Relaxed structures from a DFT study of the I2 stacking fault on (0001) in a random wurtzite Zn0.833Mg0.167O alloy

They can include metastable forms and reference structures, such as a clean host or a free molecule. Learned potentials proposed many of the starting structures, and made any amorphous part.

The alloy (Mg12O72Zn60), relaxed in r2SCAN:
144
Lattice="9.7194 -5.6115 0 0 11.223 0 1.6199 -0.9353 15.6255" pbc="T T T"
Zn 6.489 -1.873 0.304
Zn 9.718 -1.877 0.306
Zn 1.614 0.928 0.31
Zn 4.871 0.93 0.304
Zn 8.096 0.946 0.307
Zn 3.253 3.746 0.314
Zn 6.469 3.748 0.308
Zn 9.698 3.748 0.308
Zn 8.098 6.544 0.305
Mg 1.61 6.571 0.29
Mg 4.865 6.553 0.3
Zn 3.24 9.35 0.302
O 3.24 -1.867 2.282
O 6.479 -1.879 2.282
O 9.72 -1.874 2.283
O 1.627 0.94 2.285
O 4.864 0.94 2.28
O 8.106 0.932 2.285
O 3.229 3.742 2.292
O 6.477 3.74 2.284
O 9.717 3.74 2.284
O 1.617 6.545 2.261
O 4.854 6.547 2.268
O 8.095 6.538 2.282
Zn 9.714 -3.749 2.902
Zn 1.615 -0.931 2.908
Zn 4.865 -0.928 2.904
Zn 8.098 -0.945 2.907
Mg 3.249 1.872 2.891
Zn 6.488 1.866 2.909
Zn 9.731 1.87 2.918
Mg 1.61 4.685 2.892
Zn 4.855 4.679 2.911
Zn 8.097 4.669 2.919
Zn 3.227 7.483 2.915
Zn 6.474 7.47 2.916
O 9.726 -3.743 4.888
O 1.625 -0.934 4.892
O 4.862 -0.939 4.888
O 8.102 -0.938 4.893
O 3.241 1.877 4.866
O 6.481 1.874 4.894
O 9.721 1.87 4.902
O 1.628 4.688 4.867
O 4.849 4.683 4.896
O 8.104 4.67 4.9
O 3.254 7.474 4.897
O 6.472 7.482 4.895
Zn 9.722 -5.611 5.53
Mg 4.86 -2.799 5.514
Zn 8.101 -2.816 5.512
Zn 3.251 0.013 5.515
Zn 6.479 0.002 5.512
Zn 9.726 -0.01 5.527
Zn 1.624 2.823 5.512
Zn 4.858 2.809 5.519
Zn 8.097 2.799 5.54
Mg 3.232 5.611 5.526
Zn 6.482 5.605 5.515
Zn 1.636 8.413 5.516
O 9.737 -5.618 7.512
O 4.865 -2.809 7.484
O 8.103 -2.812 7.497
O 3.231 0.005 7.498
O 6.478 -0.007 7.497
O 9.726 0.005 7.513
O 1.626 2.804 7.493
O 4.851 2.805 7.503
O 8.102 2.812 7.527
O 3.246 5.617 7.492
O 6.477 5.609 7.503
O 1.618 8.426 7.505
Zn 3.254 -1.871 8.118
Zn 6.481 -1.879 8.128
Zn 9.725 -1.876 8.119
Mg 1.623 0.946 8.124
Zn 4.858 0.928 8.121
Zn 8.088 0.931 8.131
Zn 6.464 3.74 8.14
Mg 9.723 3.743 8.135
Zn 3.233 3.754 8.134
Zn 8.107 6.536 8.118
Zn 1.64 6.558 8.136
Zn 4.862 6.55 8.141
O 3.245 -1.867 10.097
O 6.483 -1.872 10.102
O 9.721 -1.876 10.097
O 1.623 0.932 10.089
O 4.858 0.935 10.1
O 8.108 0.934 10.109
O 3.228 3.746 10.109
O 6.473 3.739 10.123
O 9.711 3.73 10.104
O 1.616 6.541 10.112
O 4.858 6.549 10.113
O 8.1 6.536 10.101
Zn 9.729 -5.617 10.732
Zn 4.862 -2.8 10.731
Zn 8.105 -2.817 10.719
Zn 3.238 0.002 10.734
Zn 6.482 0.002 10.722
Mg 9.718 -0.014 10.709
Zn 1.612 2.793 10.734
Zn 4.841 2.805 10.733
Mg 8.09 2.798 10.72
Zn 3.239 5.617 10.746
Zn 6.475 5.616 10.743
Zn 1.629 8.419 10.725
O 4.863 -2.802 12.705
O 8.102 -2.799 12.697
O 3.234 -0.005 12.708
O 6.477 0.006 12.703
O 9.717 0.003 12.679
O 1.614 2.807 12.71
O 4.855 2.8 12.712
O 8.098 2.819 12.688
O 3.243 5.607 12.726
O 6.484 5.6 12.724
O 9.719 5.602 12.707
O 1.616 8.42 12.703
Zn 8.108 -4.664 13.325
Zn 6.484 -1.863 13.328
Zn 9.716 -1.855 13.334
Zn 1.611 0.936 13.328
Zn 4.85 0.929 13.337
Zn 8.104 0.95 13.319
Zn 3.236 3.726 13.347
Mg 6.475 3.722 13.323
Mg 9.717 3.733 13.318
Zn 1.611 6.549 13.327
Zn 4.87 6.557 13.34
Zn 3.238 9.343 13.331
O 8.1 -4.677 15.305
O 6.484 -1.874 15.304
O 9.722 -1.863 15.307
O 1.619 0.932 15.305
O 4.861 0.933 15.319
O 8.099 0.942 15.298
O 9.709 3.744 15.287
O 3.24 3.755 15.328
O 6.478 3.756 15.291
O 4.863 6.541 15.316
O 1.613 6.554 15.303
O 3.234 9.347 15.308

The alloy (Mg12O72Zn60), relaxed in r2SCAN:
144
Lattice="9.7194 -5.6115 0 0 11.223 0 -1.6199 -0.9353 15.6254" pbc="T T T"
Zn 8.1 -4.677 0.305
Zn 3.241 -1.873 0.302
Zn 6.491 -1.873 0.302
Zn 1.615 0.93 0.31
Zn 4.873 0.928 0.309
Zn 8.096 0.947 0.308
Zn 0.002 3.737 0.31
Zn 3.256 3.744 0.311
Zn 6.47 3.747 0.31
Mg 1.611 6.571 0.29
Mg 4.868 6.552 0.296
Zn -0.02 9.36 0.307
O 8.097 -4.68 2.282
O 3.24 -1.869 2.282
O 6.479 -1.88 2.28
O 1.628 0.946 2.285
O 4.865 0.933 2.285
O 8.105 0.933 2.286
O 0.008 3.747 2.287
O 3.239 3.737 2.289
O 6.479 3.737 2.285
O 1.62 6.545 2.259
O 4.859 6.542 2.265
O -0.002 9.354 2.283
Zn 6.472 -3.752 2.914
Zn 1.616 -0.923 2.903
Zn 4.866 -0.938 2.907
Zn 8.095 -0.946 2.908
Zn -0.005 1.871 2.903
Mg 3.253 1.87 2.894
Zn 6.486 1.863 2.918
Mg 1.631 4.686 2.892
Zn 4.858 4.677 2.913
Zn 8.097 4.674 2.916
Zn 0.011 7.484 2.917
Zn 3.239 7.476 2.908
O 6.48 -3.746 4.893
O 1.622 -0.939 4.887
O 4.857 -0.937 4.893
O 8.101 -0.927 4.893
O 0.001 1.878 4.889
O 3.24 1.875 4.871
O 6.477 1.872 4.903
O 1.606 4.687 4.868
O 4.86 4.671 4.898
O 8.102 4.676 4.896
O 0.016 7.474 4.899
O 3.23 7.481 4.89
Zn 4.855 -2.815 5.511
Zn 8.095 -2.796 5.513
Zn 0.01 0.007 5.514
Zn 3.235 0.012 5.513
Zn 6.475 -0.005 5.526
Zn 1.628 2.82 5.516
Zn 4.849 2.798 5.542
Zn 8.114 2.798 5.516
Mg -0.004 5.609 5.524
Zn 3.233 5.603 5.514
Zn 6.477 5.608 5.532
Mg 1.622 8.425 5.515
O 4.861 -2.811 7.497
O 8.103 -2.81 7.497
O -0.009 0.004 7.499
O 3.236 -0.004 7.496
O 6.484 0.005 7.515
O 1.612 2.807 7.499
O 4.86 2.813 7.526
O 8.097 2.813 7.505
O 0.006 5.616 7.49
O 3.236 5.609 7.501
O 6.495 5.604 7.514
O 1.625 8.414 7.484
Mg 8.101 -4.668 8.125
Zn 3.24 -1.877 8.128
Zn 6.484 -1.876 8.119
Zn 1.615 0.93 8.119
Zn 4.847 0.931 8.133
Zn 8.119 0.944 8.135
Zn 3.223 3.741 8.142
Mg 6.483 3.741 8.135
Zn -0.008 3.753 8.132
Zn 4.866 6.536 8.117
Zn 1.62 6.551 8.142
Zn 0.013 9.351 8.119
O 8.102 -4.68 10.09
O 3.243 -1.872 10.102
O 6.48 -1.876 10.098
O 1.617 0.936 10.098
O 4.867 0.934 10.11
O 8.095 0.929 10.111
O -0.012 3.746 10.107
O 3.233 3.739 10.123
O 6.47 3.729 10.104
O 1.617 6.549 10.113
O 4.859 6.536 10.1
O 0.004 9.355 10.098
Zn 4.865 -2.817 10.719
Zn 8.091 -2.818 10.733
Zn -0.002 0.002 10.734
Zn 3.241 0.003 10.721
Mg 6.478 -0.014 10.709
Zn 1.601 2.805 10.733
Mg 4.85 2.798 10.721
Zn 8.108 2.807 10.726
Zn -0.001 5.616 10.745
Zn 3.235 5.616 10.744
Zn 6.489 5.606 10.732
Zn 1.622 8.423 10.732
O 4.863 -2.798 12.697
O 8.094 -2.804 12.709
O -0.006 -0.005 12.708
O 3.238 0.006 12.702
O 6.477 0.003 12.679
O 1.616 2.799 12.712
O 4.859 2.819 12.688
O 8.096 2.808 12.703
O 0.004 5.607 12.726
O 3.244 5.6 12.724
O 6.48 5.602 12.707
O 1.624 8.421 12.706
Zn 8.091 -4.674 13.328
Zn 3.245 -1.863 13.328
Zn 6.478 -1.855 13.334
Zn 1.611 0.929 13.338
Zn 4.865 0.949 13.319
Zn 8.09 0.937 13.327
Zn -0.003 3.725 13.347
Mg 3.236 3.721 13.322
Mg 6.478 3.733 13.319
Zn 1.63 6.557 13.34
Zn 4.869 6.56 13.324
Zn -0.001 9.343 13.331
O 8.1 -4.676 15.305
O 3.245 -1.874 15.304
O 6.484 -1.863 15.308
O 1.624 0.931 15.318
O 4.859 0.941 15.298
O 8.093 0.943 15.303
O 6.47 3.745 15.287
O 0.004 3.754 15.328
O 3.241 3.755 15.289
O 1.624 6.541 15.316
O 4.861 6.546 15.304
O -0.005 9.349 15.308

The alloy (Mg12O72Zn60), relaxed in r2SCAN:
144
Lattice="9.7194 -5.6115 0 0 11.223 0 0 1.8705 15.6253" pbc="T T T"
Zn 6.491 -1.873 0.303
Zn 1.614 0.929 0.312
Zn 4.871 0.928 0.307
Zn 8.095 0.947 0.303
Zn 0.002 3.736 0.308
Zn 3.254 3.749 0.309
Zn 6.47 3.749 0.31
Zn 9.698 3.75 0.31
Zn 8.1 6.546 0.308
Mg 1.611 6.573 0.289
Mg 4.868 6.555 0.297
Zn 3.24 9.352 0.304
O 6.482 -1.88 2.281
O 1.627 0.943 2.287
O 4.862 0.934 2.283
O 8.103 0.93 2.281
O 0.011 3.743 2.285
O 3.234 3.748 2.287
O 6.476 3.739 2.286
O 9.713 3.744 2.286
O 4.859 6.549 2.266
O 8.096 6.542 2.285
O 1.618 6.551 2.259
O 3.238 9.358 2.284
Zn 9.714 -3.743 2.907
Zn 4.87 -0.939 2.908
Zn 8.102 -0.947 2.904
Mg 3.25 1.881 2.885
Zn 6.485 1.863 2.909
Mg 1.622 4.694 2.894
Zn 4.855 4.684 2.909
Zn 8.093 4.674 2.924
Zn 0.004 7.481 2.91
Zn 3.238 7.481 2.909
Zn 6.474 7.473 2.921
Zn 1.611 10.297 2.914
O 4.851 -0.935 4.892
O 8.103 -0.941 4.889
O 0.006 1.871 4.892
O 3.243 1.86 4.86
O 6.478 1.867 4.894
O 1.621 4.68 4.868
O 4.859 4.677 4.895
O 8.098 4.676 4.905
O 0.003 7.487 4.892
O 3.23 7.486 4.891
O 6.483 7.474 4.9
O 1.635 10.282 4.898
Zn 8.102 -2.809 5.529
Mg 3.242 0.009 5.52
Zn 6.48 -0.012 5.512
Zn 1.64 2.811 5.513
Zn 4.848 2.801 5.512
Zn 8.096 2.798 5.527
Zn 0.002 5.616 5.516
Zn 3.237 5.614 5.521
Zn 6.473 5.604 5.543
Mg 1.614 8.418 5.517
Zn 4.86 8.412 5.512
Zn 0.015 11.218 5.516
O 8.116 -2.814 7.512
O 3.246 -0.004 7.487
O 6.482 -0.007 7.497
O 1.613 2.809 7.495
O 4.856 2.797 7.495
O 8.104 2.81 7.515
O 0.005 5.606 7.497
O 3.231 5.61 7.504
O 6.48 5.617 7.529
O 9.717 5.619 7.505
O 1.626 8.422 7.486
O 4.857 8.414 7.501
Zn 6.487 -1.883 8.117
Zn 1.633 0.933 8.12
Zn 4.862 0.926 8.131
Zn 8.105 0.929 8.119
Mg 0.004 3.748 8.124
Zn 3.237 3.733 8.122
Zn 6.466 3.735 8.131
Zn 4.843 6.546 8.141
Mg 8.103 6.547 8.135
Zn 1.612 6.561 8.132
Zn 0.02 9.361 8.134
Zn 3.24 9.354 8.14
O 6.48 -1.882 10.1
O 1.624 0.939 10.098
O 4.863 0.934 10.103
O 8.101 0.93 10.098
O 0.003 3.736 10.089
O 3.237 3.741 10.1
O 6.487 3.739 10.11
O 9.715 3.736 10.11
O 4.853 6.545 10.123
O 8.09 6.535 10.104
O 1.608 6.552 10.108
O 3.237 9.355 10.112
Zn 8.11 -2.812 10.732
Zn 3.242 0.005 10.731
Zn 6.486 -0.012 10.719
Zn 9.712 -0.013 10.733
Zn 1.618 2.807 10.736
Zn 4.862 2.808 10.723
Mg 8.098 2.792 10.708
Zn 3.221 5.611 10.733
Mg 6.47 5.604 10.72
Zn 1.619 8.423 10.745
Zn 4.855 8.422 10.743
Zn 0.008 11.224 10.725
O 8.1 -2.815 12.706
O 3.243 0.005 12.705
O 6.483 0.008 12.697
O 9.714 0.001 12.708
O 1.614 2.801 12.71
O 4.857 2.812 12.704
O 8.097 2.809 12.678
O 3.235 5.606 12.712
O 6.478 5.625 12.688
O 9.715 5.615 12.703
O 1.623 8.414 12.726
O 4.864 8.407 12.724
Zn 6.489 -1.857 13.324
Zn 9.71 -1.869 13.329
Zn 1.618 0.926 13.331
Zn 4.864 0.942 13.328
Zn 8.098 0.951 13.333
Zn 3.23 3.735 13.339
Zn 9.71 3.744 13.327
Zn 6.484 3.756 13.319
Zn 1.617 6.532 13.345
Mg 4.856 6.528 13.322
Mg 8.098 6.54 13.319
Zn 3.25 9.363 13.34
O 6.482 -1.87 15.304
O 1.614 0.931 15.308
O 4.865 0.932 15.304
O 8.104 0.942 15.306
O 0 3.74 15.306
O 3.241 3.74 15.32
O 6.478 3.748 15.298
O 9.712 3.751 15.303
O 1.621 6.563 15.326
O 4.861 6.563 15.29
O 8.089 6.552 15.287
O 3.244 9.349 15.316

The alloy (Mg12O72Zn60), relaxed in r2SCAN:
144
Lattice="9.7194 -5.6115 0 0 11.223 0 -1.6199 0.9353 15.6259" pbc="T T T"
Zn 8.098 -4.676 0.304
Zn 6.491 -1.874 0.301
Zn 1.614 0.929 0.309
Zn 4.87 0.927 0.304
Zn 8.097 0.945 0.304
Zn 0.002 3.734 0.307
Zn 3.254 3.744 0.311
Zn 6.469 3.749 0.306
Mg 1.612 6.569 0.3
Mg 4.867 6.554 0.299
Zn 3.24 9.35 0.311
Zn -0.02 9.36 0.306
O 3.24 -1.866 2.295
O 6.484 -1.879 2.278
O 1.625 0.943 2.285
O 4.863 0.936 2.279
O 8.107 0.931 2.281
O 0.008 3.739 2.283
O 3.236 3.734 2.289
O 6.475 3.739 2.281
O 1.62 6.54 2.273
O 4.858 6.546 2.267
O 8.092 6.543 2.28
O -0.008 9.354 2.282
Zn 1.606 -0.926 2.906
Zn 4.877 -0.931 2.903
Zn 8.103 -0.945 2.904
Zn -0.01 1.865 2.901
Mg 3.251 1.867 2.892
Zn 6.487 1.864 2.902
Mg 1.624 4.675 2.893
Zn 4.853 4.679 2.908
Zn 8.091 4.675 2.913
Zn 0.007 7.485 2.912
Zn 3.24 7.477 2.917
Zn 6.47 7.475 2.918
O 1.624 -0.938 4.884
O 4.861 -0.933 4.881
O 8.107 -0.935 4.882
O -0.002 1.872 4.881
O 3.241 1.869 4.863
O 6.481 1.871 4.879
O 1.626 4.683 4.861
O 4.857 4.677 4.887
O 8.093 4.678 4.887
O 0.011 7.479 4.889
O 3.23 7.487 4.893
O 6.477 7.482 4.891
Zn 8.102 -4.675 5.521
Mg 3.247 -1.866 5.49
Zn 6.481 -1.86 5.509
Zn 1.621 0.936 5.505
Zn 4.86 0.939 5.508
Zn 8.102 0.941 5.506
Zn 0.021 3.746 5.508
Zn 3.231 3.733 5.513
Zn 6.474 3.735 5.519
Mg 1.624 6.536 5.505
Zn 4.848 6.55 5.517
Zn -0.004 9.356 5.504
O 8.092 -4.667 7.501
O 3.238 -1.87 7.467
O 6.487 -1.883 7.493
O 1.623 0.941 7.489
O 4.858 0.932 7.49
O 8.099 0.93 7.49
O 0.001 3.745 7.491
O 3.245 3.75 7.496
O 6.481 3.744 7.499
O 4.868 6.537 7.504
O 1.621 6.551 7.478
O 0.002 9.353 7.491
Mg 8.111 -2.801 8.116
Zn -0.003 0.006 8.107
Zn 3.237 -0.008 8.119
Zn 6.475 -0.015 8.113
Zn 1.624 2.815 8.116
Zn 4.86 2.799 8.124
Zn 8.104 2.801 8.12
Zn 0.009 5.617 8.123
Zn 3.231 5.627 8.138
Mg 6.49 5.607 8.126
Zn 1.625 8.419 8.127
Zn 4.85 8.418 8.114
O 8.101 -2.809 10.086
O 0.002 0.002 10.095
O 3.243 -0.002 10.099
O 6.48 0 10.098
O 1.618 2.806 10.101
O 4.872 2.807 10.109
O 8.092 2.797 10.106
O -0.009 5.616 10.105
O 3.238 5.608 10.124
O 6.467 5.598 10.1
O 1.619 8.418 10.106
O 4.858 8.409 10.101
Zn 1.62 -0.931 10.727
Zn 4.865 -0.944 10.719
Zn 8.092 -0.946 10.729
Zn -0.002 1.87 10.733
Zn 3.245 1.873 10.717
Mg 6.479 1.857 10.725
Zn 1.602 4.677 10.734
Mg 4.851 4.667 10.737
Zn 8.107 4.674 10.723
Zn -0.002 7.489 10.739
Zn 3.234 7.486 10.744
Zn 6.488 7.475 10.73
O 1.623 -0.932 12.702
O 4.862 -0.927 12.698
O 8.095 -0.933 12.706
O -0.007 1.864 12.707
O 3.238 1.876 12.701
O 6.478 1.875 12.69
O 1.615 4.671 12.712
O 4.858 4.69 12.698
O 8.095 4.678 12.702
O 0.004 7.478 12.722
O 3.242 7.471 12.725
O 6.479 7.472 12.704
Zn 4.868 -2.793 13.322
Zn 8.091 -2.804 13.326
Zn 3.242 0.006 13.328
Zn 6.478 0.012 13.335
Zn 1.61 2.799 13.334
Zn 4.862 2.818 13.324
Zn 8.095 2.808 13.331
Zn -0.003 5.598 13.347
Mg 3.233 5.594 13.326
Mg 6.48 5.605 13.321
Zn 1.628 8.428 13.343
Zn 0 11.212 13.331
O 4.86 -2.806 15.302
O 8.1 -2.808 15.302
O 3.243 -0.005 15.305
O 6.485 0.006 15.307
O 1.621 2.802 15.316
O 4.859 2.811 15.301
O 8.097 2.813 15.307
O 0.003 5.627 15.328
O 3.238 5.628 15.292
O 6.471 5.616 15.288
O 1.622 8.413 15.32
O -0.004 11.218 15.309

The alloy (Mg12O72Zn60), relaxed in r2SCAN:
144
Lattice="9.7194 -5.6115 0 0 11.223 0 0 -1.8705 15.6258" pbc="T T T"
Zn 8.099 -4.677 0.304
Zn 3.241 -1.872 0.312
Zn 6.49 -1.873 0.299
Zn 1.615 0.929 0.31
Zn 4.871 0.928 0.305
Zn 8.097 0.946 0.304
Zn 0.002 3.734 0.306
Zn 3.254 3.743 0.311
Zn 6.469 3.749 0.307
Zn 9.699 3.749 0.307
Mg 1.612 6.569 0.301
Mg 4.867 6.554 0.297
O 8.092 -4.682 2.28
O 3.241 -1.864 2.296
O 6.484 -1.878 2.277
O 1.626 0.943 2.285
O 4.866 0.937 2.28
O 8.107 0.932 2.281
O 0.008 3.737 2.283
O 3.235 3.733 2.289
O 6.475 3.739 2.282
O 9.712 3.743 2.282
O 1.619 6.539 2.274
O 4.857 6.546 2.266
Zn 6.47 -3.747 2.912
Zn 9.71 -3.749 2.902
Zn 1.606 -0.926 2.908
Zn 4.878 -0.929 2.905
Zn 8.104 -0.944 2.9
Mg 3.253 1.866 2.892
Zn 6.489 1.865 2.907
Mg 1.622 4.674 2.893
Zn 4.853 4.678 2.906
Zn 8.092 4.673 2.915
Zn 0.006 7.486 2.915
Zn 3.239 7.478 2.915
O 6.475 -3.737 4.885
O 9.718 -3.746 4.882
O 1.625 -0.937 4.885
O 4.864 -0.928 4.883
O 8.108 -0.935 4.879
O 3.246 1.868 4.862
O 6.485 1.876 4.885
O 1.621 4.679 4.862
O 4.853 4.677 4.885
O 8.094 4.677 4.889
O 0.009 7.479 4.89
O 3.228 7.488 4.891
Zn 8.092 -4.672 5.515
Mg 3.25 -1.865 5.488
Zn 6.486 -1.859 5.506
Zn 1.628 0.939 5.508
Zn 4.865 0.943 5.515
Zn 8.102 0.935 5.513
Zn 0.013 3.738 5.507
Zn 3.228 3.732 5.51
Zn 6.469 3.746 5.522
Mg 1.623 6.534 5.502
Zn 4.849 6.551 5.505
Zn 0 9.354 5.513
O 8.107 -4.689 7.495
O 3.241 -1.865 7.465
O 6.479 -1.873 7.489
O 1.62 0.936 7.491
O 4.865 0.944 7.498
O 8.104 0.938 7.497
O -0.001 3.738 7.49
O 3.238 3.747 7.493
O 6.49 3.731 7.504
O 9.713 3.748 7.499
O 1.62 6.548 7.475
O 4.855 6.548 7.492
Zn 4.851 -2.8 8.118
Zn 8.095 -2.82 8.113
Mg 0.012 0.001 8.116
Zn 3.245 0.002 8.116
Zn 6.484 -0.006 8.124
Zn 1.623 2.805 8.12
Zn 4.854 2.82 8.134
Mg 8.112 2.801 8.125
Zn 0.008 5.61 8.125
Zn 3.232 5.618 8.129
Zn 6.472 5.611 8.113
Zn 1.623 8.422 8.11
O 4.862 -2.805 10.099
O 8.1 -2.806 10.097
O 0.002 -0.005 10.086
O 3.238 -0.001 10.099
O 6.493 0.002 10.108
O 9.712 -0.008 10.107
O 1.61 2.809 10.104
O 4.858 2.802 10.122
O 8.088 2.792 10.1
O 3.237 5.613 10.109
O 6.478 5.603 10.102
O 1.623 8.419 10.094
Zn 9.711 -3.753 10.729
Zn 6.484 -3.749 10.717
Zn 1.618 -0.935 10.734
Zn 4.866 -0.93 10.718
Mg 8.099 -0.948 10.725
Zn 3.222 1.871 10.731
Mg 6.471 1.862 10.736
Zn 1.618 4.68 10.741
Zn 4.853 4.681 10.743
Zn 8.108 4.669 10.73
Zn 0.008 7.481 10.724
Zn 3.242 7.487 10.728
O 6.482 -3.733 12.697
O 9.715 -3.74 12.706
O 1.614 -0.942 12.707
O 4.859 -0.93 12.701
O 8.098 -0.931 12.69
O 3.235 1.864 12.711
O 6.478 1.884 12.697
O 9.716 1.872 12.702
O 1.624 4.672 12.723
O 4.862 4.665 12.725
O 8.099 4.666 12.704
O 3.243 7.485 12.703
Zn 9.711 -5.61 13.325
Zn 4.862 -2.799 13.328
Zn 8.098 -2.794 13.334
Zn 3.23 -0.007 13.335
Zn 6.483 0.013 13.324
Zn 9.715 0.002 13.331
Zn 1.617 2.791 13.346
Mg 4.853 2.788 13.325
Mg 8.1 2.799 13.321
Zn 3.248 5.622 13.343
Zn 6.488 5.624 13.322
Zn 1.62 8.407 13.332
O 4.863 -2.81 15.304
O 8.105 -2.8 15.307
O 0 -0.003 15.302
O 3.241 -0.004 15.316
O 6.479 0.006 15.301
O 9.717 0.007 15.307
O 1.622 2.821 15.328
O 4.858 2.821 15.292
O 8.091 2.81 15.288
O 3.241 5.607 15.321
O 6.48 5.611 15.302
O 1.616 8.412 15.31

The alloy (Mg12O72Zn60), relaxed in r2SCAN:
144
Lattice="9.7194 -5.6115 0 0 11.223 0 1.6199 0.9353 15.6262" pbc="T T T"
Zn 6.49 -1.874 0.299
Zn 9.722 -1.878 0.307
Zn 1.614 0.928 0.31
Zn 4.87 0.928 0.305
Zn 8.096 0.945 0.303
Zn 3.254 3.743 0.31
Zn 6.469 3.749 0.306
Zn 9.699 3.749 0.306
Zn 8.099 6.547 0.304
Mg 1.612 6.569 0.3
Mg 4.867 6.554 0.297
Zn 3.24 9.35 0.311
O 6.484 -1.878 2.277
O 9.727 -1.875 2.283
O 1.625 0.942 2.285
O 4.864 0.937 2.28
O 8.106 0.932 2.281
O 3.235 3.733 2.289
O 6.477 3.741 2.281
O 9.713 3.743 2.281
O 1.62 6.538 2.273
O 4.858 6.547 2.266
O 8.092 6.543 2.28
O 3.24 9.357 2.296
Zn 9.71 -3.749 2.905
Zn 4.877 -0.93 2.904
Zn 8.103 -0.944 2.9
Mg 3.25 1.866 2.893
Zn 6.487 1.866 2.903
Zn 9.727 1.874 2.91
Mg 1.622 4.673 2.894
Zn 4.853 4.679 2.904
Zn 8.094 4.675 2.914
Zn 3.239 7.477 2.915
Zn 6.472 7.476 2.915
Zn 1.606 10.297 2.909
O 9.717 -3.745 4.884
O 4.861 -0.931 4.882
O 8.105 -0.931 4.879
O 3.24 1.868 4.863
O 6.481 1.879 4.882
O 9.73 1.866 4.886
O 1.621 4.678 4.862
O 4.858 4.679 4.883
O 8.099 4.68 4.888
O 3.229 7.485 4.891
O 6.478 7.486 4.889
O 1.624 10.283 4.886
Zn 6.485 -1.858 5.507
Zn 9.727 -1.87 5.507
Zn 1.624 0.931 5.515
Zn 4.861 0.942 5.507
Zn 8.1 0.944 5.503
Zn 3.234 3.735 5.509
Zn 6.477 3.748 5.516
Zn 9.716 3.737 5.511
Mg 1.623 6.533 5.502
Zn 4.852 6.551 5.507
Zn 8.094 6.551 5.524
Mg 3.249 9.355 5.49
O 6.477 -1.869 7.491
O 9.729 -1.882 7.491
O 1.613 0.943 7.498
O 4.859 0.941 7.49
O 8.101 0.932 7.488
O 3.237 3.743 7.49
O 9.725 3.742 7.497
O 6.486 3.75 7.499
O 1.619 6.542 7.474
O 8.111 6.537 7.505
O 4.858 6.553 7.495
O 3.239 9.354 7.467
Zn 8.096 -2.806 8.112
Zn 3.236 -0.001 8.109
Zn 6.478 0.003 8.117
Zn 9.72 -0.012 8.117
Mg 1.631 2.807 8.119
Zn 4.863 2.817 8.115
Zn 8.104 2.799 8.123
Zn 3.238 5.615 8.123
Zn 6.473 5.627 8.134
Mg 9.733 5.604 8.125
Zn 1.63 8.409 8.124
Zn 4.852 8.426 8.127
O 8.099 -2.815 10.102
O 3.241 0 10.095
O 6.483 0 10.099
O 9.72 -0.001 10.099
O 1.621 2.8 10.088
O 4.857 2.807 10.1
O 8.113 2.807 10.109
O 3.229 5.615 10.106
O 6.478 5.608 10.123
O 9.707 5.596 10.1
O 1.613 8.408 10.106
O 4.857 8.42 10.107
Zn 9.727 -3.75 10.731
Zn 4.861 -0.93 10.727
Zn 8.104 -0.944 10.718
Zn 3.239 1.87 10.733
Zn 6.485 1.875 10.717
Mg 9.719 1.857 10.726
Zn 1.612 4.663 10.731
Zn 4.843 4.678 10.733
Mg 8.09 4.667 10.737
Zn 3.238 7.487 10.741
Zn 6.473 7.487 10.741
Zn 1.627 10.285 10.724
O 9.719 -3.751 12.705
O 4.864 -0.932 12.703
O 8.102 -0.927 12.698
O 3.234 1.864 12.707
O 6.479 1.876 12.701
O 9.719 1.874 12.69
O 1.615 4.678 12.707
O 4.855 4.671 12.712
O 8.098 4.69 12.699
O 3.244 7.478 12.723
O 6.482 7.472 12.724
O 1.617 10.288 12.703
Zn 8.108 -2.793 13.322
Zn 3.24 -0.011 13.331
Zn 6.482 0.007 13.328
Zn 9.718 0.012 13.335
Zn 1.612 2.807 13.326
Zn 4.85 2.799 13.334
Zn 8.102 2.819 13.324
Zn 3.237 5.597 13.347
Mg 6.473 5.594 13.325
Mg 9.72 5.604 13.32
Zn 1.616 8.419 13.332
Zn 4.869 8.428 13.343
O 8.1 -2.806 15.302
O 3.237 -0.005 15.309
O 6.482 -0.005 15.305
O 9.725 0.006 15.308
O 1.62 2.803 15.302
O 4.861 2.802 15.316
O 8.098 2.812 15.302
O 3.242 5.626 15.329
O 6.478 5.627 15.292
O 9.711 5.616 15.287
O 1.617 8.424 15.308
O 4.862 8.413 15.321
